Relaxed surfaces of Nb3Ge (Pm-3n)

Miller indices refer to the conventional cell with roughly a = 5.2 Å. A slab's termination, or an adsorbate's site, needn't be the most stable one. Unless it was free, the lattice is the bulk crystal's, which may come from another functional.

A (100) slab (12 Ge and 36 Nb atoms), relaxed in r2SCAN+rVV10:
48
Lattice="7.2602 0 0 0 7.2602 0 0 0 30.1812" pbc="T T F"
Nb 1.815 1.815 7.498
Ge 0.013 0.013 8.688
Ge 3.618 3.618 8.688
Nb 4.472 0.903 8.802
Nb 6.418 2.727 8.802
Nb 0.903 4.472 8.802
Nb 2.727 6.418 8.802
Nb 5.445 5.445 9.716
Nb 1.815 1.815 9.956
Nb 6.343 0.904 11.238
Nb 4.548 2.726 11.238
Nb 2.726 4.548 11.238
Nb 0.904 6.343 11.238
Ge 7.247 3.643 11.303
Ge 3.643 7.247 11.303
Nb 1.815 1.815 12.547
Nb 5.445 5.445 12.493
Nb 4.543 0.902 13.804
Nb 6.347 2.728 13.804
Ge 3.635 3.635 13.802
Nb 0.902 4.543 13.804
Nb 2.728 6.347 13.804
Ge 7.256 7.256 13.802
Nb 1.815 1.815 15.111
Nb 5.445 5.445 15.07
Ge 3.625 0.005 16.379
Nb 6.358 0.913 16.377
Nb 4.532 2.717 16.377
Ge 0.005 3.625 16.379
Nb 2.717 4.532 16.377
Nb 0.913 6.358 16.377
Nb 5.445 5.445 17.634
Nb 1.815 1.815 17.688
Ge 0.013 0.013 18.878
Nb 4.535 0.918 18.943
Nb 6.356 2.713 18.943
Ge 3.617 3.617 18.878
Nb 0.918 4.535 18.943
Nb 2.713 6.356 18.943
Nb 5.445 5.445 20.225
Nb 1.815 1.815 20.465
Nb 6.357 0.842 21.379
Nb 4.533 2.788 21.379
Nb 2.788 4.533 21.379
Nb 0.842 6.357 21.379
Ge 7.248 3.643 21.493
Ge 3.643 7.248 21.493
Nb 5.445 5.445 22.683

A (100) slab (6 Ge and 18 Nb atoms), relaxed in r2SCAN+rVV10 with the first 8 atoms held:
24
Lattice="5.1337 0 0 0 5.1337 0 0 0 28.8977" pbc="T T F"
Nb 1.283 0 12.524
Nb 3.85 0 12.524
Ge 2.567 2.567 12.524
Nb 0 2.567 13.807
Ge 0 0 15.091
Nb 2.567 1.283 15.091
Nb 2.567 3.85 15.091
Nb 0 2.567 16.374
Nb 1.225 0 7.549
Nb 3.908 0 7.549
Ge 2.567 2.567 7.486
Nb 0 2.567 8.48
Ge 0 0 10.032
Nb 2.567 1.285 9.979
Nb 2.567 3.849 9.979
Nb 0 2.567 11.243
Ge 2.567 2.567 17.615
Nb 1.287 0 17.669
Nb 3.847 0 17.669
Nb 0 2.567 18.996
Nb 2.567 1.324 20.146
Nb 2.567 3.81 20.146
Ge 0 0 20.227
Nb 0 2.567 21.416

A (211) slab (10 Ge and 30 Nb atoms), relaxed in r2SCAN+rVV10:
40
Lattice="7.2602 0 0 0 8.8919 0 0 0 24.2113" pbc="T T F"
Nb 1.034 2.329 7.627
Nb 6.226 6.775 7.627
Nb 5.551 3.458 7.951
Nb 1.709 7.904 7.951
Ge 3.643 1.418 8.052
Ge 3.617 5.864 8.052
Nb 6.489 0.768 8.509
Nb 0.771 5.214 8.509
Nb 2.676 3.686 9.475
Nb 4.584 8.132 9.475
Nb 1.784 0.687 9.953
Nb 5.477 5.133 9.953
Ge 0.014 2.951 10.108
Ge 7.246 7.397 10.108
Nb 4.572 2.262 10.538
Nb 2.688 6.708 10.538
Nb 6.331 0.715 11.563
Nb 0.93 5.161 11.563
Ge 3.63 0 12.106
Nb 1.868 2.223 12.106
Ge 3.63 4.446 12.106
Nb 5.392 6.669 12.106
Nb 6.331 3.731 12.648
Nb 0.93 8.177 12.648
Nb 4.572 2.184 13.673
Nb 2.688 6.629 13.673
Ge 0.014 1.495 14.104
Ge 7.246 5.94 14.104
Nb 1.784 3.759 14.258
Nb 5.477 8.205 14.258
Nb 2.676 0.76 14.736
Nb 4.584 5.206 14.736
Nb 6.489 3.678 15.703
Nb 0.771 8.124 15.703
Ge 3.643 3.028 16.16
Ge 3.617 7.474 16.16
Nb 5.551 0.988 16.261
Nb 1.709 5.434 16.261
Nb 1.034 2.117 16.584
Nb 6.226 6.563 16.584

A (110) slab (6 Ge and 18 Nb atoms), relaxed in r2SCAN+rVV10 with the first 8 atoms held:
24
Lattice="5.1337 0 0 0 7.2602 0 0 0 24.7627" pbc="T T F"
Ge 2.567 0 11.02
Ge 0 3.63 11.02
Nb 2.567 4.538 11.928
Nb 0 6.353 11.928
Nb 1.283 1.815 12.835
Nb 3.85 1.815 12.835
Nb 0 4.538 13.743
Nb 2.567 6.353 13.743
Ge 0 0.148 7.656
Ge 2.567 3.482 7.656
Nb 2.567 0.78 8.25
Nb 0 2.85 8.25
Nb 1.283 5.445 9.171
Nb 3.85 5.445 9.171
Nb 0 1.006 10.17
Nb 2.567 2.624 10.17
Ge 0 0.015 14.585
Ge 2.567 3.615 14.585
Nb 2.567 0.97 15.705
Nb 0 2.66 15.705
Nb 1.283 5.445 16.318
Nb 3.85 5.445 16.318
Nb 0 0.67 17.219
Nb 2.567 2.96 17.219

A (111) slab (16 Ge and 48 Nb atoms), relaxed in r2SCAN+rVV10:
64
Lattice="7.2602 0 0 0 12.575 0 0 0 26.6358" pbc="T T F"
Ge 7.246 12.569 7.684
Nb 4.324 0.553 8.241
Nb 1.92 2.295 8.258
Nb 4.657 3.392 8.269
Nb 0.618 6.817 8.301
Nb 5.624 8.633 8.287
Nb 1.028 9.745 8.272
Ge 7.257 4.177 9.008
Ge 3.636 10.499 9.023
Nb 1.852 0.1 9.604
Nb 6.244 1.537 9.628
Nb 2.829 4.635 9.601
Nb 5.46 6.419 9.616
Nb 2.61 7.813 9.603
Nb 6.436 10.92 9.623
Ge 3.629 2.093 10.476
Ge 0.003 8.382 10.496
Nb 0.934 2.571 11.067
Nb 5.398 4.208 11.068
Nb 0.948 5.796 11.05
Nb 4.541 8.853 11.07
Nb 1.77 10.486 11.069
Nb 4.568 12.087 11.092
Ge 3.629 6.289 11.883
Ge 0.003 12.572 11.882
Nb 2.705 0.483 12.579
Nb 5.483 2.101 12.578
Nb 2.702 3.712 12.567
Nb 6.336 6.775 12.573
Nb 1.862 8.386 12.576
Nb 6.324 9.986 12.584
Ge 0.007 4.196 13.309
Ge 3.623 10.475 13.327
Nb 0.925 1.613 14.057
Nb 4.566 4.685 14.052
Nb 1.768 6.285 14.06
Nb 4.554 7.896 14.063
Nb 0.928 10.959 14.069
Nb 5.407 12.57 14.058
Ge 3.627 2.099 14.754
Ge 0.001 8.382 14.753
Nb 6.322 2.584 15.543
Nb 1.86 4.185 15.567
Nb 6.349 5.817 15.566
Nb 2.682 8.875 15.586
Nb 5.493 10.463 15.568
Nb 2.696 12.1 15.569
Ge 3.627 6.289 16.14
Ge 0.001 0.003 16.16
Nb 4.646 0.559 17.008
Nb 1.778 1.996 17.032
Nb 4.454 3.751 17.012
Nb 1.02 6.858 17.033
Nb 5.431 8.252 17.02
Nb 0.801 10.036 17.035
Ge 7.254 4.172 17.613
Ge 3.634 10.494 17.628
Nb 5.266 6.038 18.349
Nb 3.012 7.854 18.335
Nb 6.566 1.543 18.395
Nb 2.602 4.926 18.364
Nb 6.233 11.278 18.367
Nb 1.71 12.376 18.378
Ge 3.644 2.101 18.952

A (210) slab (20 Ge and 60 Nb atoms), relaxed in r2SCAN+rVV10 with the first 30 atoms held:
80
Lattice="5.1337 0 0 0 22.9587 0 0 0 26.2594" pbc="T T F"
Ge 0 9.183 11.408
Ge 0 20.663 11.408
Nb 0 2.296 11.982
Nb 0 13.775 11.982
Ge 2.567 1.148 12.556
Nb 2.567 4.018 12.556
Nb 1.283 6.888 12.556
Nb 3.85 6.888 12.556
Nb 2.567 9.757 12.556
Ge 2.567 12.627 12.556
Nb 2.567 15.497 12.556
Nb 1.283 18.367 12.556
Nb 3.85 18.367 12.556
Nb 2.567 21.237 12.556
Nb 0 0 13.13
Nb 0 11.479 13.13
Ge 0 4.592 13.704
Ge 0 16.071 13.704
Nb 0 9.183 14.278
Nb 0 20.663 14.278
Nb 1.283 2.296 14.852
Nb 3.85 2.296 14.852
Nb 2.567 5.166 14.852
Ge 2.567 8.036 14.852
Nb 2.567 10.905 14.852
Nb 1.283 13.775 14.852
Nb 3.85 13.775 14.852
Nb 2.567 16.645 14.852
Ge 2.567 19.515 14.852
Nb 2.567 22.385 14.852
Nb 0 0.088 7.564
Nb 2.567 1.639 8.006
Nb 2.567 7.277 8.042
Nb 2.567 18.754 8.011
Ge 2.567 21.813 7.957
Nb 1.366 4.587 8.122
Nb 3.768 4.587 8.122
Ge 2.567 10.206 8.051
Nb 2.567 12.939 8.098
Nb 1.37 16.047 8.129
Nb 3.764 16.047 8.129
Nb 0 9.442 8.624
Nb 0 20.774 8.625
Ge 0 13.776 9.141
Ge 0 2.264 9.182
Nb 0 6.956 9.595
Nb 0 18.367 9.551
Nb 2.567 2.869 10.219
Nb 2.567 8.545 10.217
Nb 1.278 11.499 10.232
Nb 3.856 11.499 10.232
Nb 2.567 14.363 10.184
Nb 2.567 20.06 10.194
Ge 2.567 17.255 10.34
Nb 1.285 22.955 10.262
Nb 3.849 22.955 10.262
Ge 2.567 5.747 10.354
Nb 0 4.594 10.796
Nb 0 16.05 10.832
Nb 0 6.823 15.349
Nb 0 18.32 15.362
Ge 0 0.006 15.933
Ge 0 11.482 15.88
Nb 0 4.573 16.574
Nb 0 16.059 16.601
Nb 1.34 20.641 17.047
Nb 3.793 20.641 17.047
Nb 2.567 0.661 17.096
Ge 2.567 3.473 17.087
Nb 1.282 9.234 17.065
Nb 3.852 9.234 17.065
Ge 2.567 14.97 17.059
Nb 2.567 6.457 17.232
Nb 2.567 17.981 17.217
Nb 2.567 12.111 17.262
Nb 0 2.198 17.524
Nb 0 13.578 17.652
Ge 0 6.961 18.02
Ge 0 18.429 18.049
Nb 0 11.358 18.561

A (221) slab (24 Ge and 72 Nb atoms), relaxed in r2SCAN+rVV10:
96
Lattice="11.4794 0 0 -4.5917 13.7752 0 0 0 25.0474" pbc="T T F"
Ge 1.145 0.29 7.632
Nb 7.992 5.868 7.62
Nb 5.651 12.717 7.587
Nb 7.923 0.527 8.064
Nb 5.638 7.414 8.064
Nb 5.53 4.562 8.322
Nb 3.185 11.414 8.346
Nb -2.739 11.463 8.307
Nb -0.356 4.431 8.392
Ge 2.332 4.658 8.427
Ge -0.05 11.572 8.454
Nb 10.252 1.47 8.781
Nb 7.922 8.42 8.829
Nb 3.438 0.322 9.022
Nb 8.106 3.767 9.06
Nb 1.192 7.195 9.113
Nb 5.796 10.637 9.109
Ge 5.752 1.892 9.245
Ge 3.477 8.787 9.249
Nb 1.145 2.31 9.498
Nb -1.183 9.239 9.556
Nb -1.683 6.08 9.842
Nb 4.098 6.067 9.904
Nb 1.784 12.937 9.915
Nb -4.026 12.931 10.004
Ge 6.934 6.133 10.115
Ge 4.616 13.006 10.122
Nb 3.455 3.035 10.393
Nb 1.122 9.91 10.384
Nb 8.079 1.723 10.772
Nb 1.08 5.252 10.782
Nb 5.786 8.609 10.793
Nb -1.223 12.148 10.83
Ge -1.125 3.447 10.868
Ge -3.42 10.338 10.891
Nb 5.745 3.853 11.203
Nb 3.426 10.731 11.233
Nb 8.666 7.685 11.646
Nb 5.158 0.716 11.681
Ge 2.307 0.78 11.68
Nb 10.955 0.795 11.68
Nb 2.849 7.601 11.674
Ge 0.008 7.668 11.69
Nb 8.05 4.553 12.087
Nb 5.745 11.431 12.129
Nb 1.214 3.243 12.476
Ge 3.454 4.98 12.515
Nb -1.106 10.134 12.48
Ge 1.137 11.856 12.533
Nb 5.698 6.703 12.567
Nb 3.378 13.593 12.571
Nb -1.153 5.406 12.919
Nb -3.458 12.283 12.96
Nb 4.025 2.345 13.367
Ge 6.877 2.281 13.367
Nb 9.708 2.267 13.368
Nb 1.743 9.235 13.374
Ge 4.584 9.168 13.358
Nb 7.405 9.151 13.401
Nb 1.165 6.105 13.814
Nb -1.154 12.983 13.845
Nb 5.815 4.689 14.217
Ge 8.011 6.498 14.156
Ge 5.717 13.39 14.18
Nb 1.105 1.338 14.275
Nb -1.194 8.228 14.255
Nb 3.511 11.585 14.266
Nb 5.729 0.026 14.654
Nb 3.47 6.926 14.664
Ge -0.025 3.83 14.925
Ge -2.342 10.703 14.932
Nb 8.617 3.905 15.044
Nb 2.807 3.9 15.132
Nb 0.493 10.769 15.143
Nb 6.275 10.756 15.205
Nb 8.038 0.751 15.55
Nb 5.775 7.597 15.492
Ge 3.432 1.169 15.802
Ge 1.115 8.049 15.799
Nb -1.205 6.199 15.938
Nb 3.4 9.641 15.935
Nb 5.745 2.739 16.026
Nb -3.514 13.069 15.988
Nb 8.149 8.416 16.218
Nb 10.411 1.591 16.266
Ge 4.642 5.265 16.593
Ge 2.26 12.179 16.62
Nb 1.407 5.422 16.701
Nb 7.33 5.374 16.74
Nb -0.938 12.274 16.725
Nb 4.948 12.406 16.656
Nb 1.261 2.535 16.983
Nb -1.047 9.422 16.983
Ge 8.039 2.771 17.415
Nb -3.4 10.968 17.428
Nb -1.059 4.12 17.46

A (321) slab (16 Ge and 48 Nb atoms), relaxed in r2SCAN+rVV10 with the first 24 atoms held:
64
Lattice="8.8919 0 0 2.964 11.0901 0 0 0 25.7564" pbc="T T F"
Nb 5.187 5.743 11.163
Nb 3.705 8.516 11.163
Nb 8.151 1.98 11.506
Nb 9.633 7.525 11.506
Ge 5.928 10.298 11.506
Ge 10.374 10.298 11.506
Nb 5.187 0.99 11.849
Nb 3.705 3.763 11.849
Nb 2.223 1.782 12.535
Nb 9.633 4.555 12.535
Nb 6.669 3.565 12.878
Ge 2.964 6.337 12.878
Ge 7.41 6.337 12.878
Nb 8.151 9.11 12.878
Nb 5.187 8.12 13.221
Nb 3.705 10.892 13.221
Nb 6.669 0.594 13.907
Nb 11.115 8.912 13.907
Ge 4.446 2.376 14.25
Ge 8.892 2.376 14.25
Nb 5.187 5.149 14.25
Nb 6.669 10.694 14.25
Nb 2.223 4.159 14.593
Nb 9.633 6.931 14.593
Ge 4.288 0.118 7.618
Nb 5.295 2.631 7.615
Ge 3.035 11.069 7.68
Nb 2.046 1.838 7.784
Nb 9.713 4.626 8.007
Nb 8.189 2.644 8.508
Nb 6.425 5.274 8.461
Nb 5.258 9.793 8.724
Nb 3.744 4.217 8.807
Ge 4.356 7.148 8.887
Ge 8.853 7.131 8.894
Nb 10.989 8.936 9.047
Nb 6.669 0.614 9.087
Nb 3.63 1.454 9.83
Nb 8.148 9.693 9.779
Nb 2.211 5.896 10.103
Nb 0.819 0.364 10.208
Ge 5.925 3.147 10.222
Ge 1.466 3.152 10.227
Nb 8.11 4.915 10.393
Nb 6.627 7.735 10.448
Nb 8.173 4.913 15.299
Nb 6.737 7.734 15.338
Ge 4.455 9.508 15.503
Ge 8.913 9.525 15.505
Nb 3.723 6.743 15.649
Nb 2.157 1.237 15.731
Nb 6.624 2.93 15.893
Nb 8.191 0.176 16.111
Nb 5.124 0.944 16.55
Nb 3.835 3.785 16.612
Nb 9.556 2.996 16.844
Ge 1.554 5.59 16.892
Ge 5.989 5.557 16.876
Nb 11.116 8.475 16.93
Nb 6.701 9.931 17.179
Nb 8.411 7.504 17.341
Nb 5.068 8.041 17.76
Nb 4.062 10.692 17.892
Nb 9.508 10.024 18.1

A (310) slab (28 Ge and 84 Nb atoms), relaxed in r2SCAN+rVV10:
112
Lattice="5.1337 0 0 0 32.4685 0 0 0 26.144" pbc="T T F"
Nb 1.361 29.968 7.705
Nb 3.772 29.968 7.705
Nb 2.567 16.81 7.839
Nb 2.567 0.181 7.915
Nb 0 4.478 7.993
Nb 0 20.853 7.988
Ge 2.567 3.207 8.214
Ge 2.567 19.555 8.181
Ge 0 11.184 8.333
Ge 0 27.578 8.395
Nb 2.567 5.956 8.62
Nb 2.567 22.309 8.631
Nb 0 2.089 8.746
Nb 0 18.376 8.653
Nb 1.342 8.881 9.088
Nb 3.792 8.881 9.088
Nb 2.567 11.514 9.209
Nb 1.345 25.198 9.169
Nb 3.789 25.198 9.169
Nb 0 15.976 9.445
Nb 2.567 27.914 9.356
Nb 0 32.049 9.364
Ge 2.567 14.645 9.724
Ge 0 6.428 9.883
Ge 0 22.75 9.919
Ge 2.567 30.822 10.015
Nb 0 13.359 10.071
Nb 2.567 1.183 10.219
Nb 2.567 17.51 10.161
Nb 0 29.605 10.354
Nb 1.284 4.03 10.643
Nb 3.85 4.03 10.643
Nb 1.279 20.337 10.621
Nb 3.855 20.337 10.621
Nb 2.567 6.886 10.982
Nb 0 10.969 11.02
Nb 2.567 23.15 11.033
Nb 0 27.204 11.166
Ge 2.567 9.744 11.443
Ge 0 17.905 11.448
Ge 0 1.594 11.496
Ge 2.567 25.988 11.577
Nb 2.567 12.555 11.668
Nb 0 8.499 11.816
Nb 0 24.757 11.887
Nb 2.567 28.785 11.986
Nb 1.287 15.423 12.146
Nb 3.847 15.423 12.146
Nb 1.282 31.629 12.348
Nb 3.852 31.629 12.348
Nb 2.567 18.289 12.622
Nb 2.567 2.072 12.669
Nb 0 6.073 12.671
Nb 0 22.316 12.703
Ge 0 13.01 12.962
Ge 2.567 4.87 13.072
Ge 2.567 21.105 13.072
Ge 0 29.199 13.182
Nb 0 19.893 13.441
Nb 0 3.668 13.473
Nb 2.567 7.668 13.475
Nb 2.567 23.92 13.522
Nb 1.282 10.58 13.796
Nb 3.852 10.58 13.796
Nb 1.287 26.786 13.998
Nb 3.847 26.786 13.998
Nb 2.567 13.424 14.158
Nb 0 1.241 14.328
Nb 0 17.453 14.257
Nb 2.567 29.654 14.476
Ge 0 8.147 14.648
Ge 2.567 16.221 14.567
Ge 0 24.304 14.696
Ge 2.567 32.465 14.701
Nb 0 15.005 14.978
Nb 2.567 19.059 15.111
Nb 0 31.24 15.124
Nb 2.567 2.854 15.162
Nb 1.284 5.711 15.501
Nb 3.85 5.711 15.501
Nb 1.279 21.872 15.523
Nb 3.855 21.872 15.523
Nb 0 12.604 15.79
Nb 2.567 8.558 15.925
Nb 2.567 24.699 15.983
Ge 2.567 11.387 16.129
Nb 0 28.851 16.073
Ge 0 19.459 16.225
Ge 0 3.313 16.261
Ge 2.567 27.564 16.42
Nb 0 26.233 16.699
Nb 0 10.16 16.78
Nb 2.567 14.295 16.787
Nb 2.567 30.695 16.935
Nb 1.345 17.011 16.975
Nb 3.789 17.011 16.975
Nb 1.342 0.859 17.056
Nb 3.792 0.859 17.056
Nb 0 7.651 17.398
Nb 2.567 3.784 17.524
Nb 2.567 19.9 17.513
Nb 0 23.833 17.491
Ge 0 14.631 17.749
Ge 0 31.025 17.811
Ge 2.567 6.533 17.93
Ge 2.567 22.654 17.963
Nb 0 5.262 18.151
Nb 2.567 9.56 18.229
Nb 0 21.356 18.156
Nb 2.567 25.399 18.305
Nb 1.361 12.241 18.439
Nb 3.772 12.241 18.439
